Relaxed point defects in MgTiZnO4 (P4122)

Each is one defect in a periodic cell, named by the atoms that it adds and removes. Nearby atoms may have rearranged, and its site needn't be the most stable one. Unless it was free, the lattice is the bulk crystal's, which may come from another functional.

Co in place of one Mg atom (CoMg15O64Ti16Zn16, charge +1), loosely relaxed in r2SCAN:
112
Lattice="5.9616 5.9616 -8.3799 5.9616 -5.9616 -8.3799 -5.9616 5.9616 -8.3799" pbc="T T T"
Mg 4.514 5.963 -23.064
O 4.399 3.084 -21.073
Ti 2.992 4.551 -20.962
O 4.404 5.811 -20.981
Mg 5.958 4.483 -20.945
O 7.505 3.082 -20.813
Zn 4.467 7.455 -19.889
O 2.856 4.393 -18.97
Ti 7.373 2.979 -18.871
O 6.113 4.394 -18.876
O 6.11 1.553 -18.807
O 8.833 1.541 -18.726
O 2.845 1.551 -18.703
O 2.875 7.509 -18.724
Zn 4.463 4.471 -17.806
O 1.45 2.829 -16.851
O 7.551 2.866 -16.886
O 1.55 8.848 -16.898
O 7.567 0.14 -16.787
O 1.45 0.21 -16.768
O 10.476 0.209 -16.753
Ti 8.941 1.426 -16.778
Mg 5.963 1.464 -16.76
O 1.559 6.109 -16.79
Ti 2.983 7.378 -16.757
O 4.359 0.14 -16.736
Ti 2.987 1.429 -16.742
O 4.402 6.113 -16.733
O 4.374 2.866 -16.637
Zn 1.495 4.474 -15.7
Zn 1.477 10.436 -15.706
O -0.106 1.548 -14.808
O 3.092 1.54 -14.793
O 9.082 1.55 -14.819
O 3.088 7.508 -14.799
Mg 4.485 -0.005 -14.663
O 5.818 1.552 -14.714
Ti -1.411 3.001 -14.657
Mg -1.473 5.966 -14.663
Mg 4.488 5.958 -14.668
O -0.151 7.52 -14.694
Ti -1.411 8.933 -14.665
Ti 4.553 2.977 -14.649
O -0.15 4.404 -14.632
O 5.814 4.393 -14.645
O -0.157 10.36 -14.622
O 3.078 -1.548 -14.535
O 9.05 -1.543 -14.53
O 3.092 4.405 -14.536
Zn 1.505 1.495 -13.625
Zn 7.478 1.491 -13.634
Zn 1.5 7.455 -13.621
O 4.412 -2.878 -12.699
O -1.519 3.063 -12.726
O 4.423 3.081 -12.709
Mg 5.958 -1.471 -12.576
Ti 2.979 -1.413 -12.576
O 4.399 -0.154 -12.6
Mg 0.007 4.489 -12.565
Ti 2.986 4.549 -12.568
Mg 5.969 4.484 -12.576
Ti -2.987 4.55 -12.559
O -1.56 5.802 -12.596
O 4.414 5.809 -12.598
O 1.552 -0.153 -12.544
O 7.526 -0.16 -12.546
O 1.566 5.807 -12.542
O 7.485 -2.899 -12.416
O 1.554 3.084 -12.442
O 7.529 3.084 -12.448
Zn 4.464 1.493 -11.52
Zn -1.511 7.453 -11.508
Zn 4.458 7.456 -11.516
O 2.873 -1.556 -10.607
O -3.085 4.418 -10.612
O 2.887 4.414 -10.609
Ti 7.375 -2.962 -10.487
O 6.115 -1.558 -10.51
Mg 1.477 -0.003 -10.474
Mg 7.439 0.003 -10.477
Ti 1.421 2.974 -10.476
Ti 7.377 2.969 -10.477
O 0.16 4.402 -10.503
O 6.123 4.398 -10.519
Mg 1.479 5.956 -10.48
O 0.157 1.558 -10.446
O 6.116 1.557 -10.448
O 6.071 -4.413 -10.335
O 2.878 1.546 -10.343
Zn 4.47 -1.487 -9.443
Zn -1.492 4.449 -9.436
Zn 4.488 4.474 -9.437
O 1.551 2.871 -8.513
Co 5.963 -4.451 -8.381
O 4.405 0.148 -8.352
O 1.562 0.151 -8.409
Ti 2.981 1.416 -8.384
Mg 0.001 1.472 -8.381
Mg 5.963 1.475 -8.381
O 4.514 -3.132 -8.291
O -1.549 2.871 -8.249
O 4.414 2.887 -8.245
Zn 1.501 -1.492 -7.336
Zn 1.495 4.448 -7.326
O 3.09 1.548 -6.418
O -0.154 1.558 -6.316
Ti -1.416 2.975 -6.285
O -0.156 4.403 -6.259
O 3.11 -1.568 -6.173
Zn 1.498 1.492 -5.253
O 1.562 -0.151 -4.16
Mg 1.452 0.001 -2.076

Co in place of one Mg atom (CoMg15O64Ti16Zn16, charge +3, atomic moments summing to 1.9 μB), loosely relaxed in r2SCAN:
112
Lattice="5.9616 5.9616 -8.3799 5.9616 -5.9616 -8.3799 -5.9616 5.9616 -8.3799" pbc="T T T"
Mg 4.505 5.956 -23.069
O 4.389 3.093 -21.073
Mg 5.958 4.488 -20.954
O 4.406 5.825 -20.992
O 7.5 3.079 -20.816
Zn 4.469 7.451 -19.867
O 2.858 4.385 -18.957
Ti 7.369 2.981 -18.907
O 6.117 4.391 -18.881
O 6.112 1.551 -18.799
O 2.824 1.544 -18.7
O 8.839 1.535 -18.714
O 2.871 7.514 -18.725
Zn 4.489 4.489 -17.802
O 7.565 2.863 -16.873
O 1.549 8.849 -16.899
O 7.579 0.131 -16.781
O 10.527 0.234 -16.781
Co 0.003 1.503 -16.761
Mg 5.963 1.46 -16.761
Ti 8.876 1.459 -16.774
O 1.409 2.803 -16.826
O 1.558 6.102 -16.793
O 4.346 0.132 -16.741
O 1.398 0.235 -16.74
Ti 3.05 1.462 -16.749
O 4.401 6.112 -16.733
Ti 2.984 7.375 -16.749
O 4.362 2.865 -16.649
Zn 1.487 4.492 -15.683
Zn 1.476 10.402 -15.686
O -0.07 1.544 -14.891
O 3.088 1.536 -14.808
O 9.101 1.546 -14.822
O 3.086 7.506 -14.8
Mg 4.49 -0.013 -14.66
O 5.815 1.551 -14.723
Mg -1.471 5.974 -14.664
Mg 4.486 5.959 -14.668
O -0.148 7.523 -14.692
Ti -1.41 8.916 -14.665
Ti 4.557 2.982 -14.614
Ti -1.484 3.05 -14.614
O -0.162 4.385 -14.636
O 5.811 4.391 -14.641
O -0.167 10.371 -14.629
O 3.077 -1.547 -14.534
O 9.042 -1.531 -14.538
O 3.093 4.396 -14.536
Zn 1.537 1.499 -13.611
Zn 7.463 1.493 -13.624
Zn 1.505 7.452 -13.627
O 4.414 -2.877 -12.694
O -1.512 3.048 -12.734
O 4.428 3.079 -12.706
Mg 5.952 -1.468 -12.578
Ti 2.986 -1.405 -12.578
Ti 8.967 -1.387 -12.627
O 4.398 -0.152 -12.597
O 1.549 -0.15 -12.55
Mg 0.013 4.493 -12.563
Mg 5.969 4.488 -12.567
Ti 2.979 4.557 -12.564
O -1.561 5.799 -12.601
O 4.416 5.812 -12.593
O 7.527 -0.163 -12.54
Ti -2.999 4.574 -12.517
O 1.567 5.81 -12.544
O 7.479 -2.912 -12.407
O 1.553 3.084 -12.448
O 7.539 3.093 -12.448
Zn 4.459 1.491 -11.514
Zn -1.499 7.455 -11.516
Zn 4.428 7.46 -11.532
O 2.873 -1.567 -10.606
O -3.078 4.431 -10.605
O 2.888 4.414 -10.608
Ti 7.448 -2.912 -10.525
O 6.127 -1.576 -10.506
Mg 1.48 -0.003 -10.475
Mg 7.436 0.013 -10.477
Ti 1.418 2.966 -10.475
Ti 7.375 2.954 -10.476
O 0.161 4.397 -10.505
O 6.132 4.409 -10.511
Mg 1.475 5.948 -10.482
O 0.158 1.553 -10.446
O 6.112 1.561 -10.449
O 6.034 -4.418 -10.252
O 2.879 1.544 -10.34
Zn 4.478 -1.472 -9.458
Zn 4.489 4.44 -9.455
Zn -1.474 4.423 -9.431
O 1.553 2.862 -8.517
O 1.564 0.15 -8.41
Ti 2.981 1.413 -8.391
Mg 0.001 1.468 -8.381
Mg 5.963 1.47 -8.381
O 4.558 -3.161 -8.316
O 4.407 0.14 -8.349
O -1.55 2.863 -8.245
O 4.414 2.888 -8.241
Zn 1.476 -1.473 -7.342
Zn 1.477 4.422 -7.331
O 3.094 1.552 -6.415
O -0.154 1.554 -6.316
Ti -1.415 2.965 -6.289
O -0.158 4.397 -6.255
O 3.106 -1.576 -6.188
Zn 1.496 1.49 -5.273
O 1.561 -0.137 -4.15
Mg 1.458 -0.006 -2.073

Co in place of one Mg atom (CoMg15O64Ti16Zn16, charge -1, atomic moments summing to 2 μB), loosely relaxed in r2SCAN:
112
Lattice="5.9616 5.9616 -8.3799 5.9616 -5.9616 -8.3799 -5.9616 5.9616 -8.3799" pbc="T T T"
Mg 4.508 5.946 -23.046
O 4.399 5.792 -20.975
Ti 2.964 4.516 -20.919
Mg 5.952 4.478 -20.94
O 7.508 3.087 -20.821
O 2.872 4.422 -18.984
O 6.102 4.403 -18.883
O 6.101 1.554 -18.833
Ti 7.36 2.979 -18.83
O 2.836 1.544 -18.7
O 8.827 1.545 -18.744
O 2.885 7.503 -18.726
Zn 4.447 4.454 -17.801
O 7.492 2.875 -16.908
O 1.554 8.834 -16.897
O 1.567 0.102 -16.794
O 7.53 0.156 -16.802
Ti 9.019 1.404 -16.793
Mg 5.963 1.454 -16.761
O 1.623 2.955 -16.847
O 1.559 6.134 -16.792
Ti 2.988 7.385 -16.765
O 10.359 0.1 -16.726
O 4.397 0.155 -16.721
Ti 2.909 1.405 -16.726
O 4.406 6.115 -16.728
O 4.434 2.875 -16.616
Zn 1.519 4.529 -15.676
Zn 1.485 10.412 -15.701
O 3.098 1.545 -14.776
O 9.092 1.543 -14.82
O 3.09 7.51 -14.798
Mg 4.49 0 -14.67
O 5.827 1.554 -14.689
Ti -1.346 2.953 -14.74
Ti 4.566 2.977 -14.691
Mg -1.475 5.957 -14.666
Mg 4.497 5.96 -14.666
O -0.155 7.515 -14.694
Ti -1.43 8.938 -14.654
O -0.116 1.522 -14.642
O -0.133 4.421 -14.634
O 5.824 4.402 -14.639
O -0.151 10.34 -14.618
O 3.088 -1.552 -14.535
O 9.052 -1.567 -14.529
O 3.109 4.419 -14.528
Zn 1.526 1.49 -13.592
Zn 7.502 1.484 -13.643
Zn 1.493 7.456 -13.613
O 4.409 -2.874 -12.71
O -1.534 3.091 -12.712
O 4.42 3.086 -12.701
O -1.555 9.031 -12.693
Mg 5.966 -1.479 -12.568
Ti 2.968 -1.427 -12.575
O 4.397 -0.16 -12.6
Mg -0.001 4.482 -12.574
Ti 2.997 4.534 -12.569
Mg 5.974 4.478 -12.582
O -1.557 5.808 -12.595
O 4.412 5.801 -12.609
O 1.552 -0.16 -12.534
O 7.523 -0.154 -12.547
O 1.568 5.801 -12.542
O 7.499 -2.871 -12.429
O 1.556 3.088 -12.431
O 7.521 3.071 -12.449
Zn -1.493 1.497 -11.556
Zn 4.473 1.495 -11.528
Zn -1.537 7.446 -11.498
Zn 4.438 7.451 -11.549
O 2.856 -1.542 -10.615
O -3.088 4.395 -10.613
O 2.877 4.409 -10.608
O 6.08 -4.439 -10.498
O 6.099 -1.542 -10.508
Mg 1.468 -0.001 -10.476
Mg 7.44 -0.006 -10.476
Ti 1.411 2.982 -10.473
Ti 7.395 2.976 -10.489
O 0.151 4.401 -10.501
O 6.117 4.38 -10.523
Mg 1.474 5.961 -10.471
Ti 7.311 -3.009 -10.404
O 0.152 1.559 -10.447
O 6.12 1.553 -10.447
O 2.876 1.547 -10.344
Zn 4.447 -1.433 -9.467
Zn 4.48 4.45 -9.441
Zn -1.512 4.486 -9.421
O 1.547 2.875 -8.512
Co 5.961 -4.364 -8.379
O 1.559 0.153 -8.414
O 4.404 0.172 -8.35
Ti 2.976 1.424 -8.376
Mg 0.002 1.472 -8.381
Mg 5.962 1.487 -8.381
O 4.341 -3.005 -8.296
O -1.545 2.874 -8.25
O 4.41 2.873 -8.245
Zn 1.518 -1.509 -7.341
Zn 1.515 4.487 -7.341
O 3.079 1.542 -6.416
O -0.149 1.559 -6.315
Ti -1.406 2.983 -6.287
O -0.147 4.403 -6.261
O 3.094 -1.539 -6.159
Zn 1.496 1.496 -5.206
Ti 3.002 -1.445 -4.224
O 1.566 -0.17 -4.166
Mg 1.458 -0.014 -2.094

Co in place of one Mg atom (CoMg15O64Ti16Zn16, atomic moments summing to 2.9 μB), loosely relaxed in r2SCAN:
112
Lattice="5.9616 5.9616 -8.3799 5.9616 -5.9616 -8.3799 -5.9616 5.9616 -8.3799" pbc="T T T"
Mg 4.493 5.953 -23.047
O 4.414 3.083 -21.08
O 4.404 5.804 -20.974
Ti 2.982 4.54 -20.94
Mg 5.961 4.487 -20.949
O 7.51 3.084 -20.816
O 2.876 4.416 -18.99
Ti 7.374 2.978 -18.855
O 6.115 4.398 -18.882
O 6.112 1.556 -18.821
O 2.865 1.547 -18.718
O 8.836 1.544 -18.725
O 2.878 7.507 -18.722
Zn 4.461 4.466 -17.809
O 1.561 2.9 -16.892
O 7.516 2.87 -16.891
O 1.551 8.838 -16.892
O 1.562 0.146 -16.79
O 7.527 0.149 -16.79
Ti 2.984 1.415 -16.758
Ti 8.944 1.413 -16.763
Mg 5.963 1.47 -16.761
O 1.559 6.117 -16.789
Ti 2.982 7.38 -16.761
O 4.399 0.149 -16.732
O 10.362 0.143 -16.732
O 4.404 6.114 -16.73
O 4.411 2.871 -16.631
Zn 1.504 4.479 -15.704
Zn 1.493 10.425 -15.705
O 3.09 1.545 -14.797
O 9.061 1.549 -14.803
O 3.088 7.51 -14.797
Mg 4.487 0 -14.664
O -0.154 1.546 -14.654
O 5.815 1.556 -14.7
Ti -1.394 2.974 -14.668
Ti 4.553 2.979 -14.665
Mg -1.473 5.958 -14.667
Mg 4.488 5.96 -14.666
O -0.153 7.518 -14.696
Ti -1.419 8.941 -14.662
O -0.146 4.403 -14.634
O 5.812 4.399 -14.639
O -0.152 10.358 -14.63
O 9.051 -1.554 -14.535
O 3.089 -1.549 -14.532
O 3.094 4.411 -14.535
Zn 1.516 1.492 -13.606
Zn 7.466 1.492 -13.621
Zn 1.495 7.457 -13.62
O 4.412 -2.874 -12.704
O -1.544 3.088 -12.701
O 4.417 3.083 -12.705
Mg 5.966 -1.476 -12.572
Ti 2.982 -1.419 -12.571
O 4.403 -0.156 -12.598
Mg 0 4.486 -12.569
Ti 2.983 4.542 -12.572
Mg 5.965 4.487 -12.572
O -1.558 5.807 -12.599
O 4.405 5.804 -12.605
O 1.56 -0.157 -12.537
O 7.523 -0.155 -12.543
O 1.563 5.806 -12.544
O 7.511 -2.873 -12.44
O 1.553 3.088 -12.437
O 7.514 3.083 -12.441
Zn -1.496 1.495 -11.527
Zn 4.469 1.494 -11.521
Zn -1.501 7.454 -11.52
Zn 4.447 7.452 -11.536
O 2.871 -1.551 -10.608
O -3.086 4.406 -10.609
O 2.876 4.412 -10.611
O 6.119 -4.417 -10.491
Ti 7.359 -2.988 -10.47
O 6.111 -1.56 -10.506
Mg 1.477 -0.002 -10.475
Mg 7.438 -0.004 -10.474
Ti 1.416 2.977 -10.473
Ti 7.383 2.977 -10.479
O 0.157 4.403 -10.504
O 6.117 4.396 -10.511
Mg 1.478 5.961 -10.478
O 0.154 1.558 -10.446
O 6.117 1.555 -10.445
O 2.877 1.547 -10.344
Zn 4.46 -1.484 -9.436
Zn -1.497 4.463 -9.434
Zn 4.471 4.462 -9.437
O 1.548 2.874 -8.512
Co 5.965 -4.464 -8.386
O 1.56 0.151 -8.412
O 4.405 0.155 -8.353
Ti 2.982 1.418 -8.38
Mg 0.001 1.471 -8.381
Mg 5.963 1.478 -8.381
O 4.41 -3.066 -8.25
O -1.546 2.874 -8.25
O 4.413 2.876 -8.249
Zn 1.503 -1.496 -7.334
Zn 1.499 4.462 -7.328
O 3.087 1.546 -6.42
O -0.151 1.558 -6.316
Ti -1.412 2.978 -6.288
O -0.154 4.404 -6.256
O 3.089 -1.546 -6.153
Zn 1.499 1.496 -5.234
Ti 2.983 -1.421 -4.202
O 1.562 -0.158 -4.168
Mg 1.474 -0.009 -2.097

Co in place of one Mg atom (CoMg15O64Ti16Zn16, charge +2, atomic moments summing to 1 μB), loosely relaxed in r2SCAN:
112
Lattice="5.9616 5.9616 -8.3799 5.9616 -5.9616 -8.3799 -5.9616 5.9616 -8.3799" pbc="T T T"
Mg 4.512 5.959 -23.067
O 4.393 3.088 -21.071
O 4.405 5.817 -20.984
Mg 5.959 4.483 -20.948
O 7.505 3.078 -20.813
Zn 4.469 7.45 -19.873
O 2.855 4.389 -18.967
Ti 7.378 2.975 -18.892
O 6.119 4.389 -18.874
O 6.114 1.55 -18.798
O 2.838 1.548 -18.701
O 8.838 1.54 -18.719
O 2.873 7.514 -18.725
Zn 4.474 4.48 -17.812
O 7.57 2.859 -16.874
O 1.549 8.852 -16.898
O 7.574 0.131 -16.78
O 1.399 0.237 -16.754
O 10.508 0.221 -16.752
Ti 8.907 1.436 -16.773
Mg 5.964 1.461 -16.76
O 1.422 2.818 -16.848
O 1.559 6.104 -16.791
Ti 2.981 7.375 -16.755
O 4.343 0.139 -16.743
Ti 3.023 1.465 -16.749
O 4.4 6.111 -16.735
O 4.365 2.866 -16.647
Zn 1.488 4.477 -15.691
Zn 1.473 10.424 -15.694
O -0.103 1.536 -14.845
O 3.087 1.541 -14.804
O 9.084 1.55 -14.821
O 3.088 7.507 -14.801
Mg 4.481 -0.007 -14.666
O 5.812 1.551 -14.723
Mg -1.471 5.968 -14.664
Mg 4.487 5.955 -14.669
O -0.149 7.52 -14.693
Ti -1.408 8.926 -14.663
Ti -1.443 3.016 -14.616
Ti 4.551 2.977 -14.624
O -0.157 4.394 -14.629
O 5.811 4.389 -14.646
O -0.161 10.36 -14.62
O 3.075 -1.546 -14.536
O 9.045 -1.537 -14.534
O 3.091 4.399 -14.535
Zn 1.512 1.497 -13.626
Zn 7.465 1.495 -13.63
Zn 1.503 7.453 -13.626
O 4.412 -2.877 -12.697
O -1.51 3.053 -12.724
O 4.424 3.078 -12.706
Mg 5.953 -1.465 -12.584
Ti 2.984 -1.406 -12.579
Ti 8.963 -1.397 -12.61
O 4.397 -0.15 -12.602
Mg 0.012 4.495 -12.56
Mg 5.967 4.485 -12.571
Ti 2.98 4.555 -12.564
O -1.561 5.8 -12.597
O 4.414 5.809 -12.597
O 1.551 -0.152 -12.546
O 7.527 -0.16 -12.545
Ti -2.998 4.567 -12.535
O 1.568 5.811 -12.541
O 7.476 -2.906 -12.415
O 1.554 3.084 -12.446
O 7.534 3.091 -12.449
Zn 4.461 1.49 -11.515
Zn -1.501 7.455 -11.51
Zn 4.448 7.456 -11.519
O 2.876 -1.563 -10.607
O -3.083 4.432 -10.607
O 2.889 4.414 -10.608
Ti 7.409 -2.932 -10.517
O 6.121 -1.56 -10.516
Mg 1.48 -0.006 -10.474
Mg 7.438 0.01 -10.479
Ti 1.421 2.971 -10.477
Ti 7.373 2.966 -10.476
O 0.162 4.401 -10.501
O 6.127 4.405 -10.515
Mg 1.482 5.953 -10.478
O 0.16 1.555 -10.445
O 6.113 1.562 -10.448
O 6.061 -4.411 -10.301
O 2.877 1.544 -10.34
Zn 4.479 -1.483 -9.452
Zn -1.483 4.435 -9.435
Zn 4.488 4.464 -9.444
O 1.552 2.863 -8.516
Co 5.966 -4.453 -8.389
O 1.564 0.148 -8.407
O 4.407 0.141 -8.351
Ti 2.984 1.412 -8.385
Mg 0.002 1.467 -8.381
Mg 5.963 1.472 -8.381
O 4.568 -3.158 -8.308
O -1.55 2.865 -8.247
O 4.415 2.888 -8.242
Zn 1.495 -1.487 -7.334
Zn 1.486 4.428 -7.325
O 3.092 1.548 -6.416
O -0.156 1.556 -6.318
Ti -1.417 2.972 -6.286
O -0.161 4.402 -6.261
O 3.115 -1.579 -6.178
Zn 1.496 1.492 -5.267
O 1.56 -0.143 -4.158
Mg 1.45 0.005 -2.078
